Relaxed surfaces of ZrRh2Au (P4/mmm)

Miller indices refer to the conventional cell with roughly a = 4.1 Å, c = 3.8 Å. A slab's termination, or an adsorbate's site, needn't be the most stable one. Unless it was free, the lattice is the bulk crystal's, which may come from another functional.

A (111) slab (4 Au, 8 Rh and 4 Zr atoms), relaxed in RPBE:
16
Lattice="5.6699 0 0 2.6358 5.02 0 0 0 22.0096" pbc="T T F"
Au 1.599 0.967 7.374
Rh 4.438 0.992 7.535
Rh 2.942 3.468 7.535
Zr 5.62 3.397 7.665
Zr 3.064 1.852 9.704
Rh 5.914 1.845 9.845
Rh 4.383 4.378 9.845
Au 7.224 4.366 9.859
Rh 3.188 0.229 12.164
Rh 1.685 2.716 12.164
Au 4.514 2.728 12.151
Zr 0.368 0.222 12.306
Zr 6.118 3.698 14.344
Rh 4.664 1.083 14.475
Rh 3.127 3.626 14.475
Au 1.833 1.108 14.635

A (111) slab with CO added as an adsorbate (4 Au, 1 C, 1 O, 8 Rh and 4 Zr atoms), relaxed in RPBE with the first 8 atoms held:
18
Lattice="5.6699 0 0 2.6358 5.02 0 0 0 22.0096" pbc="T T F"
Au 1.599 0.967 6.124
Rh 4.438 0.992 6.285
Rh 2.942 3.468 6.285
Zr 5.62 3.397 6.415
Zr 3.064 1.852 8.454
Rh 5.914 1.845 8.595
Rh 4.383 4.378 8.595
Au 7.224 4.366 8.609
Rh 3.208 0.224 10.933
Rh 1.69 2.736 10.933
Au 4.521 2.733 10.903
Zr 0.397 0.24 11.034
Zr 6.098 3.685 13.076
Rh 4.779 1.118 13.308
Au 1.97 1.19 13.338
Rh 3.211 3.712 13.308
C 8.095 4.893 14.743
O 8.062 4.872 15.93

A (111) slab with CO added as an adsorbate (4 Au, 1 C, 1 O, 8 Rh and 4 Zr atoms), relaxed in RPBE with the first 8 atoms held:
18
Lattice="5.6699 0 0 2.6358 5.02 0 0 0 22.0096" pbc="T T F"
Au 1.599 0.967 6.124
Rh 4.438 0.992 6.285
Rh 2.942 3.468 6.285
Zr 5.62 3.397 6.415
Zr 3.064 1.852 8.454
Rh 5.914 1.845 8.595
Rh 4.383 4.378 8.595
Au 7.224 4.366 8.609
Rh 3.226 0.214 10.947
Rh 1.71 2.717 10.919
Au 4.554 2.7 10.929
Zr 0.409 0.195 11.012
Zr 6.111 3.732 13.107
Rh 3.119 3.706 13.205
Au 1.844 1.166 13.327
Rh 4.626 1.233 13.395
C 4.862 1.17 15.232
O 4.989 1.1 16.387
